Relaxed structures from a DFT study of one Mn atom on free-standing monolayer h-BN with a 21.8° tilt boundary of pentagons and heptagons, with B-B bonds

They can include metastable forms and reference structures, such as a clean host or a free molecule. Learned potentials proposed many of the starting structures, and made any amorphous part.

A slab (B48MnN48, net moment 3 μB), relaxed in r2SCAN+rVV10:
97
Lattice="13.252 0 0 0 19.331 0 0 0 14" pbc="T T F"
N 10.026 9.663 5.042
N 3.401 9.665 5.061
B 4.264 8.558 5.185
B 10.89 8.558 5.18
N 5.637 8.951 5.234
N 12.263 8.95 5.224
N 5.635 10.38 5.238
N 12.262 10.38 5.208
B 4.263 10.772 5.193
B 10.889 10.771 5.155
B 2.006 9.665 5.311
B 8.631 9.665 5.303
N 3.773 7.267 5.408
N 10.398 7.27 5.417
N 8.063 11.029 5.447
B 0.027 11.35 5.438
N 3.77 12.061 5.423
N 10.396 12.063 5.367
B 2.347 7.14 5.55
B 0.028 7.981 5.451
B 6.654 7.981 5.462
N 1.438 8.302 5.459
N 8.064 8.303 5.469
N 1.436 11.028 5.463
B 6.653 11.351 5.453
B 8.971 12.191 5.522
N 12.786 6.604 5.645
B 8.973 7.143 5.565
B 2.345 12.19 5.564
N 6.157 12.727 5.648
N 12.785 12.729 5.617
B 11.372 13.074 5.634
B 4.749 6.256 5.681
B 11.374 6.26 5.684
N 6.161 6.604 5.656
B 4.744 13.074 5.694
N 1.878 5.803 5.823
N 1.875 13.525 5.846
N 8.501 13.528 5.796
B 0.467 5.528 5.88
B 7.092 5.53 5.906
N 8.504 5.807 5.85
B 0.464 13.803 5.876
B 7.088 13.803 5.877
N 10.889 14.392 5.94
N 4.269 4.938 5.995
N 10.893 4.943 6.007
N 4.263 14.388 6.025
B 9.454 14.596 6.019
B 2.833 4.733 6.055
B 9.457 4.741 6.087
B 2.827 14.594 6.104
B 5.219 3.873 6.245
B 11.844 3.881 6.238
N 6.625 4.188 6.197
N 13.249 4.184 6.163
N 6.62 15.143 6.175
N 13.246 15.147 6.156
B 11.84 15.452 6.183
B 5.213 15.454 6.261
B 0.935 3.13 6.444
N 2.354 3.422 6.394
N 8.98 3.433 6.45
N 8.976 15.903 6.379
N 4.757 2.534 6.54
N 11.378 2.542 6.547
B 7.558 3.136 6.495
N 2.348 15.895 6.481
B 0.927 16.192 6.496
B 7.556 16.196 6.454
N 11.369 16.791 6.469
N 4.753 16.788 6.578
B 5.667 1.394 6.749
B 12.295 1.421 6.732
B 3.327 2.395 6.687
B 9.952 2.412 6.744
B 9.948 16.922 6.674
B 12.291 17.902 6.693
N 0.447 1.782 6.753
N 7.079 1.784 6.799
B 3.325 16.924 6.789
N 0.43 17.536 6.814
N 7.079 17.543 6.773
B 5.666 17.926 6.757
N 5.125 19.326 6.899
N 11.757 19.328 6.946
B 1.447 0.81 7.105
B 8.071 0.827 7.14
N 2.846 1.158 7.135
B 8.071 18.498 7.12
B 3.682 19.315 7.143
N 9.475 1.176 7.214
N 9.475 18.149 7.174
B 10.298 19.328 7.16
N 2.863 18.148 7.284
B 1.435 18.5 7.305
Mn 13.222 18.901 8.958

A slab (B48MnN48, net moment 3 μB), relaxed in r2SCAN+rVV10:
97
Lattice="13.252 0 0 0 19.331 0 0 0 14" pbc="T T F"
N 3.402 9.664 4.92
N 10.029 9.664 4.912
B 4.265 10.771 5.045
B 10.892 10.77 5.04
B 4.264 8.558 5.058
B 10.892 8.558 5.052
N 5.637 8.95 5.101
N 12.265 8.95 5.101
N 5.637 10.379 5.093
N 12.265 10.379 5.094
B 2.008 9.665 5.188
B 8.635 9.665 5.178
N 3.773 7.271 5.305
N 10.4 7.273 5.295
B 0.03 7.985 5.346
B 6.655 7.985 5.34
N 8.065 8.306 5.344
N 1.44 11.026 5.342
N 8.065 11.025 5.332
B 0.03 11.347 5.329
B 6.655 11.346 5.325
N 3.773 12.06 5.279
N 10.4 12.059 5.27
B 8.975 7.147 5.446
N 1.44 8.306 5.356
B 2.348 12.186 5.435
B 8.975 12.184 5.423
N 6.16 6.611 5.549
B 2.348 7.146 5.46
N 6.16 12.721 5.523
N 12.788 12.721 5.525
B 4.748 6.265 5.589
B 11.375 6.267 5.583
N 12.788 6.612 5.553
B 4.748 13.067 5.559
B 11.375 13.066 5.553
N 8.504 5.816 5.74
N 1.879 13.519 5.725
N 8.504 13.517 5.71
B 0.466 5.54 5.812
B 7.093 5.54 5.8
N 1.879 5.814 5.758
B 0.466 13.794 5.78
B 7.093 13.793 5.771
N 4.268 4.952 5.926
N 10.893 4.955 5.915
N 4.268 14.382 5.893
N 10.893 14.379 5.88
B 2.831 4.749 6.005
B 9.459 4.752 5.984
B 2.831 14.585 5.97
B 9.458 14.582 5.951
N 6.624 4.2 6.096
N 13.249 4.203 6.109
N 6.624 15.133 6.066
N 13.249 15.132 6.075
B 5.221 15.442 6.136
B 11.843 15.443 6.129
B 5.22 3.891 6.164
B 11.843 3.891 6.161
N 8.979 3.445 6.338
N 2.355 15.892 6.336
N 8.979 15.888 6.307
B 0.924 3.144 6.405
B 7.561 3.148 6.38
N 2.355 3.442 6.371
B 0.924 16.19 6.372
B 7.561 16.185 6.352
N 4.758 16.781 6.445
N 11.376 16.778 6.428
N 4.758 2.55 6.467
N 11.376 2.554 6.454
B 5.678 1.41 6.628
B 12.288 1.414 6.637
B 3.334 2.424 6.647
B 9.953 2.42 6.62
B 3.334 16.907 6.62
B 9.952 16.911 6.595
N 7.081 17.537 6.647
B 5.677 17.921 6.615
B 12.287 17.918 6.62
N 5.139 -0.001 6.742
N 0.434 1.805 6.687
N 7.081 1.794 6.666
N 0.434 17.527 6.662
N 11.742 -0.001 6.763
B 3.703 -0.001 6.945
B 1.421 18.527 6.946
B 10.304 -0.001 6.989
B 1.421 0.802 6.963
B 8.076 0.828 6.985
N 9.47 18.153 7.038
B 8.076 18.5 6.974
N 2.859 1.163 7.073
N 9.47 1.175 7.053
N 2.858 18.165 7.054
Mn 2.257 19.322 9.088

A slab (B48MnN48, net moment 3 μB), relaxed in r2SCAN+rVV10:
97
Lattice="13.252 0 0 0 19.331 0 0 0 14" pbc="T T F"
N 3.397 9.676 5.041
N 10.027 9.675 5.024
B 4.26 8.568 5.164
B 10.889 8.568 5.163
N 5.633 8.961 5.205
N 12.262 8.96 5.219
N 5.634 10.39 5.209
N 12.262 10.389 5.218
B 4.26 10.782 5.17
B 10.89 10.781 5.159
B 2.004 9.674 5.312
B 8.631 9.675 5.284
N 3.768 7.28 5.399
N 10.396 7.281 5.397
B 6.651 7.992 5.435
N 8.062 8.315 5.442
N 8.063 11.037 5.44
B 6.652 11.358 5.437
N 3.769 12.069 5.414
N 10.398 12.071 5.389
B 8.97 7.154 5.541
B 0.026 7.992 5.458
N 1.436 8.314 5.468
N 1.436 11.034 5.479
B 0.027 11.355 5.466
B 8.971 12.196 5.536
N 6.157 6.616 5.634
B 2.344 7.154 5.558
B 2.344 12.193 5.579
N 6.158 12.733 5.641
B 4.744 6.27 5.673
B 11.371 6.273 5.684
N 12.784 6.618 5.658
N 12.784 12.729 5.675
B 4.745 13.078 5.69
B 11.373 13.073 5.689
N 1.874 5.821 5.849
N 8.5 5.821 5.826
N 8.501 13.531 5.824
B 0.463 5.544 5.912
B 7.088 5.542 5.88
N 1.876 13.523 5.886
B 7.089 13.806 5.886
N 4.263 4.956 6.002
N 10.889 4.96 6.012
B 0.464 13.797 5.956
N 4.265 14.39 6.031
N 10.889 14.386 6.024
B 2.827 4.754 6.085
B 9.454 4.756 6.07
B 2.83 14.589 6.126
B 9.453 14.593 6.074
B 5.213 3.891 6.24
N 6.619 4.201 6.17
N 13.246 4.206 6.214
N 6.62 15.146 6.187
B 11.84 3.899 6.27
N 13.248 15.128 6.29
B 11.842 15.43 6.325
B 5.215 15.454 6.267
N 2.349 3.448 6.446
N 8.973 3.447 6.415
N 8.969 15.902 6.428
N 4.75 2.554 6.546
B 0.927 3.149 6.507
B 7.553 3.146 6.456
N 2.357 15.891 6.503
B 7.549 16.197 6.483
N 11.375 2.565 6.574
B 0.936 16.188 6.588
N 4.758 16.791 6.578
B 5.659 1.414 6.733
B 3.323 2.424 6.724
B 9.947 2.428 6.704
N 11.363 16.752 6.688
B 12.283 1.422 6.786
N 0.446 1.803 6.824
N 7.068 1.795 6.755
B 3.332 16.919 6.77
B 9.934 16.91 6.757
N 7.076 17.548 6.8
B 5.663 17.936 6.755
N 5.117 0.009 6.881
N 11.733 0.034 6.944
N 0.466 17.522 6.928
B 3.678 0.01 7.121
B 10.301 0.023 7.129
B 1.442 0.835 7.145
B 8.06 0.834 7.09
N 9.454 1.178 7.121
B 12.296 17.914 7.058
N 2.844 1.183 7.172
N 2.858 18.164 7.207
B 1.455 18.501 7.185
B 8.063 18.506 7.153
N 9.473 18.151 7.263
Mn 11.337 17.238 8.976

A slab (B48MnN48, net moment 3 μB), relaxed in r2SCAN+rVV10:
97
Lattice="13.252 0 0 0 19.331 0 0 0 14" pbc="T T F"
N 3.405 9.657 5.918
N 10.031 9.657 5.911
Mn 2.168 0.038 5.982
B 4.268 10.767 6.022
B 10.894 10.766 6.017
B 4.268 8.554 6.076
B 10.894 8.554 6.072
N 5.641 8.947 6.114
N 12.267 8.946 6.111
N 5.641 10.375 6.079
N 12.268 10.375 6.077
B 2.011 9.662 6.183
B 8.638 9.662 6.178
N 3.776 12.06 6.232
N 10.402 12.059 6.229
N 3.776 7.271 6.341
N 10.402 7.272 6.338
N 1.442 11.025 6.314
N 8.068 11.024 6.31
B 0.032 11.346 6.298
B 6.658 11.345 6.298
B 0.032 7.984 6.367
B 6.658 7.984 6.367
N 1.442 8.305 6.371
N 8.068 8.305 6.367
B 2.351 12.186 6.39
B 8.977 12.185 6.387
B 2.35 7.147 6.49
B 8.977 7.148 6.487
N 6.163 12.723 6.479
N 12.79 12.724 6.479
B 4.751 13.069 6.509
B 11.377 13.069 6.508
B 4.752 6.267 6.631
B 11.377 6.268 6.63
N 6.164 6.613 6.592
N 12.79 6.612 6.592
N 1.881 13.521 6.67
N 8.507 13.519 6.669
B 0.468 13.798 6.729
B 7.096 13.795 6.729
N 1.881 5.817 6.796
N 8.508 5.819 6.794
N 4.271 14.385 6.836
N 10.896 14.382 6.837
B 0.468 5.541 6.853
B 7.096 5.544 6.853
B 2.834 14.586 6.911
B 9.461 14.584 6.911
B 2.834 4.753 7.043
B 9.461 4.755 7.042
N 4.271 4.954 6.97
N 10.896 4.957 6.97
N 6.628 15.134 7.028
N 13.251 15.136 7.027
B 5.224 15.444 7.09
B 11.845 15.445 7.091
B 5.224 3.894 7.213
B 11.845 3.893 7.213
N -0.001 4.203 7.154
N 6.628 4.205 7.155
N 2.355 15.893 7.272
N 8.982 15.889 7.275
B 0.927 16.191 7.329
B 7.564 16.185 7.324
B 0.927 3.144 7.443
B 7.564 3.15 7.437
N 2.355 3.445 7.399
N 8.982 3.448 7.399
N 4.763 16.782 7.404
N 11.378 16.778 7.405
N 4.763 2.551 7.503
N 11.378 2.554 7.504
B 3.336 16.907 7.552
B 9.954 16.909 7.573
N 7.083 17.533 7.639
B 5.68 17.919 7.611
B 12.287 17.915 7.621
B 5.681 1.408 7.669
B 12.287 1.411 7.68
N 0.437 1.8 7.732
N 7.083 1.794 7.715
B 3.336 2.422 7.653
B 9.954 2.419 7.671
N 0.437 17.527 7.654
N 5.146 19.326 7.775
N 11.743 19.326 7.781
B 8.077 0.822 8.018
N 2.853 1.153 8.03
N 9.472 18.146 8.031
N 2.853 18.163 7.971
B 1.42 18.516 8.018
B 8.077 18.493 7.979
B 3.707 19.323 7.984
B 10.305 19.323 8.005
B 1.421 0.798 8.058
N 9.473 1.168 8.089

A slab (B48MnN48, net moment 3 μB), relaxed in r2SCAN+rVV10:
97
Lattice="13.252 0 0 0 19.331 0 0 0 14" pbc="T T F"
N 3.399 9.655 5.916
N 10.026 9.655 5.919
B 4.262 8.546 6.026
B 10.889 8.546 6.029
Mn 2.163 19.282 5.986
N 5.635 8.938 6.081
N 12.262 8.938 6.087
N 5.635 10.366 6.109
N 12.262 10.366 6.115
B 4.262 10.759 6.07
B 10.889 10.758 6.073
N 3.77 7.254 6.245
N 10.397 7.254 6.243
B 2.005 9.651 6.185
B 8.632 9.651 6.181
B 0.027 7.967 6.31
B 6.652 7.968 6.305
N 1.437 8.289 6.323
N 8.062 8.289 6.317
N 3.77 12.042 6.332
N 10.397 12.041 6.331
B 2.345 7.128 6.404
B 8.972 7.129 6.398
N 1.437 11.009 6.369
N 8.062 11.008 6.363
B 0.027 11.33 6.365
B 6.652 11.329 6.36
B 4.745 6.245 6.525
B 11.371 6.245 6.523
N 6.158 6.591 6.492
N 12.784 6.59 6.495
B 2.345 12.167 6.483
B 8.971 12.166 6.478
N 6.158 12.701 6.582
N 12.784 12.702 6.584
B 4.746 13.047 6.621
B 11.372 13.047 6.62
B 0.463 5.517 6.746
B 7.09 5.519 6.742
N 1.875 5.794 6.69
N 8.502 5.795 6.682
N 1.875 13.497 6.787
N 8.502 13.496 6.78
B 0.463 13.773 6.844
B 7.09 13.771 6.84
B 2.828 4.73 6.932
B 9.455 4.73 6.925
N 4.265 4.93 6.857
N 10.89 4.932 6.853
N 6.622 4.18 7.041
N 13.245 4.179 7.044
N 4.265 14.36 6.958
N 10.89 14.358 6.954
B 2.828 14.561 7.032
B 9.455 14.56 7.026
B 5.218 3.871 7.106
B 11.839 3.869 7.106
N 6.622 15.11 7.141
N 13.245 15.112 7.143
B 5.219 15.42 7.201
B 11.839 15.422 7.201
B 0.921 3.123 7.346
B 7.558 3.129 7.335
N 2.35 3.423 7.292
N 8.976 3.425 7.286
N 4.757 2.532 7.416
N 11.373 2.535 7.417
N 2.35 15.869 7.389
N 8.976 15.867 7.384
B 0.922 16.17 7.435
B 7.558 16.164 7.424
N 4.757 16.763 7.494
N 11.372 16.76 7.495
B 5.675 1.394 7.617
B 12.281 1.398 7.63
N 7.078 1.78 7.645
B 3.33 2.406 7.567
B 9.948 2.404 7.583
B 3.33 16.891 7.645
N 0.431 1.787 7.667
B 9.948 16.894 7.661
N 0.432 17.513 7.727
N 7.078 17.519 7.707
B 5.675 17.905 7.663
B 12.282 17.902 7.676
N 5.14 19.317 7.776
N 11.737 19.317 7.784
B 1.415 0.796 8.027
B 8.071 0.819 7.982
N 2.847 1.149 7.98
N 9.466 1.166 8.037
N 2.848 18.159 8.026
B 8.071 18.49 8.014
B 3.701 19.32 7.986
B 10.299 19.32 8.006
N 9.467 18.144 8.084
B 1.415 18.514 8.058

A slab (B48MnN48, net moment 3 μB), relaxed in r2SCAN+rVV10:
97
Lattice="13.252 0 0 0 19.331 0 0 0 14" pbc="T T F"
N 10.024 9.667 5.046
N 3.4 9.665 5.064
B 4.261 8.557 5.193
B 10.887 8.558 5.154
N 12.261 8.949 5.208
N 5.634 8.95 5.24
N 5.635 10.379 5.24
N 12.261 10.379 5.23
B 4.263 10.772 5.192
B 10.888 10.771 5.188
B 2.004 9.664 5.313
B 8.63 9.664 5.307
N 3.769 7.268 5.419
N 10.395 7.266 5.361
B 0.026 7.978 5.435
N 8.062 8.3 5.447
N 3.772 12.062 5.416
N 10.396 12.058 5.428
B 8.969 7.138 5.517
B 6.651 7.978 5.452
N 1.434 8.301 5.461
N 1.436 11.028 5.465
N 8.063 11.026 5.477
B 0.027 11.347 5.458
B 6.653 11.348 5.47
B 11.37 6.255 5.626
N 6.155 6.602 5.645
N 12.783 6.599 5.61
B 2.343 7.139 5.56
B 2.346 12.189 5.558
B 8.971 12.185 5.576
B 4.742 6.255 5.69
N 6.16 12.725 5.666
N 12.785 12.724 5.655
B 4.747 13.073 5.691
B 11.372 13.068 5.696
N 1.873 5.803 5.839
N 8.499 5.8 5.789
N 1.877 13.526 5.832
N 10.888 4.935 5.929
B 0.462 5.525 5.868
B 7.086 5.525 5.871
N 8.503 13.521 5.863
B 0.465 13.8 5.889
B 7.09 13.798 5.917
B 9.453 4.732 6.01
N 4.261 4.941 6.019
N 4.267 14.391 6.005
N 10.891 14.384 6.02
N 13.245 4.18 6.147
B 2.825 4.735 6.098
B 2.831 14.595 6.064
B 9.456 14.587 6.101
B 11.838 3.876 6.174
N 6.618 4.185 6.168
N 6.623 15.14 6.209
N 13.248 15.144 6.173
B 11.843 15.447 6.249
B 5.211 3.875 6.256
B 5.217 15.455 6.256
B 7.554 3.132 6.447
N 8.975 3.425 6.37
N 2.352 15.907 6.402
N 11.367 2.536 6.46
B 0.926 3.137 6.49
N 2.346 3.433 6.476
N 8.979 15.895 6.462
B 0.933 16.199 6.452
B 7.556 16.193 6.506
N 4.755 16.795 6.548
N 4.751 2.541 6.575
N 11.376 16.786 6.556
B 12.289 1.427 6.688
B 9.946 2.407 6.666
B 3.326 16.934 6.694
B 12.293 17.908 6.736
B 5.665 1.404 6.756
N 0.428 1.793 6.81
N 7.078 1.786 6.769
B 3.323 2.406 6.787
B 9.951 16.916 6.754
N 0.446 17.547 6.759
N 7.077 17.545 6.806
B 5.665 17.936 6.755
N 5.123 0.004 6.902
N 11.755 0.002 6.945
B 3.68 0.015 7.145
B 8.07 0.832 7.117
N 2.844 18.172 7.139
B 1.445 18.52 7.109
B 8.07 18.503 7.144
B 10.296 0.002 7.159
N 9.473 1.181 7.168
N 9.473 18.154 7.219
B 1.434 0.83 7.304
N 2.862 1.183 7.284
Mn 13.215 0.435 8.954

A slab (B48MnN48, net moment 3 μB), relaxed in r2SCAN+rVV10:
97
Lattice="13.252 0 0 0 19.331 0 0 0 14" pbc="T T F"
N 3.376 9.666 5.929
N 10.003 9.665 5.92
Mn 2.135 0.016 5.996
B 10.866 10.773 6.047
B 4.239 8.56 6.066
B 10.866 8.56 6.061
N 5.612 8.952 6.111
N 12.239 8.952 6.108
N 5.612 10.381 6.103
N 12.239 10.381 6.1
B 4.239 10.773 6.054
B 1.983 9.667 6.195
B 8.609 9.667 6.188
N 3.748 7.273 6.312
N 10.374 7.274 6.306
N 1.414 11.028 6.348
N 8.04 11.027 6.342
B 0.004 11.349 6.335
B 6.63 11.348 6.335
N 3.748 12.062 6.286
N 10.374 12.061 6.279
B 0.004 7.986 6.352
B 6.63 7.987 6.351
N 1.414 8.307 6.361
N 8.04 8.308 6.356
B 2.322 12.187 6.441
B 8.949 12.187 6.434
B 2.322 7.148 6.465
B 8.949 7.149 6.459
N 6.135 12.724 6.534
N 12.762 12.724 6.532
B 4.723 6.267 6.597
B 11.349 6.268 6.595
N 6.135 6.613 6.561
N 12.761 6.612 6.561
B 4.723 13.069 6.567
B 11.349 13.069 6.563
N 1.853 13.52 6.731
N 8.479 13.519 6.725
B 0.44 5.54 6.819
B 7.068 5.543 6.817
N 1.853 5.817 6.763
N 8.479 5.818 6.757
B 0.44 13.797 6.787
B 7.068 13.794 6.785
N 4.242 4.954 6.933
N 10.867 4.956 6.931
N 4.242 14.384 6.899
N 10.867 14.382 6.895
B 2.805 4.753 7.007
B 9.432 4.754 7.003
B 2.806 14.585 6.973
B 9.433 14.584 6.968
N 6.599 4.204 7.117
N 13.222 4.202 7.119
N 6.6 15.134 7.085
N 13.223 15.136 7.085
B 5.196 15.443 7.148
B 11.817 15.445 7.146
B 5.196 3.894 7.178
B 11.816 3.892 7.178
N 2.327 15.892 7.332
N 8.954 15.889 7.33
B 0.899 3.145 7.414
B 7.535 3.151 7.405
N 2.327 3.445 7.365
N 8.953 3.448 7.363
B 0.899 16.192 7.383
B 7.536 16.186 7.376
N 4.734 2.552 7.477
N 11.349 2.556 7.478
N 4.735 16.783 7.453
N 11.35 16.78 7.452
B 3.307 2.425 7.626
B 9.925 2.423 7.646
B 3.308 16.91 7.603
B 9.926 16.913 7.62
B 5.652 17.923 7.643
B 5.652 1.411 7.658
B 12.258 1.415 7.67
N 0.408 1.804 7.717
N 7.055 1.798 7.697
N 0.409 17.531 7.694
N 7.055 17.536 7.678
B 12.259 17.919 7.654
N 5.117 0.001 7.787
N 11.714 0.001 7.794
B 3.679 0 7.995
B 10.276 0 8.017
B 8.048 0.83 8.015
N 2.825 1.161 8.018
N 2.825 18.17 8.006
B 1.393 18.525 8.047
B 8.049 18.501 8.005
B 1.392 0.806 8.057
N 9.444 1.177 8.08
N 9.444 18.154 8.064
